Relaxed surfaces of Ti2AlMo (Pmma)

Miller indices refer to the conventional cell with roughly a = 4.5 Å, b = 3.2 Å, c = 8.9 Å. A slab's termination, or an adsorbate's site, needn't be the most stable one. Unless it was free, the lattice is the bulk crystal's, which may come from another functional.

A (001) slab (4 Al, 4 Mo and 8 Ti atoms), relaxed in r2SCAN:
16
Lattice="3.2553 0 0 0 4.4916 0 0 0 29.9277" pbc="T T F"
Ti 1.628 1.123 7.364
Al 0 3.369 7.387
Mo 0 1.123 9.333
Ti 1.628 3.369 9.645
Ti 1.628 1.123 11.531
Mo 0 3.369 11.764
Al 0 1.123 13.752
Ti 1.628 3.369 13.822
Ti 1.628 1.123 16.105
Al 0 3.369 16.176
Mo 0 1.123 18.163
Ti 1.628 3.369 18.397
Ti 1.628 1.123 20.283
Mo 0 3.369 20.595
Al 0 1.123 22.54
Ti 1.628 3.369 22.564
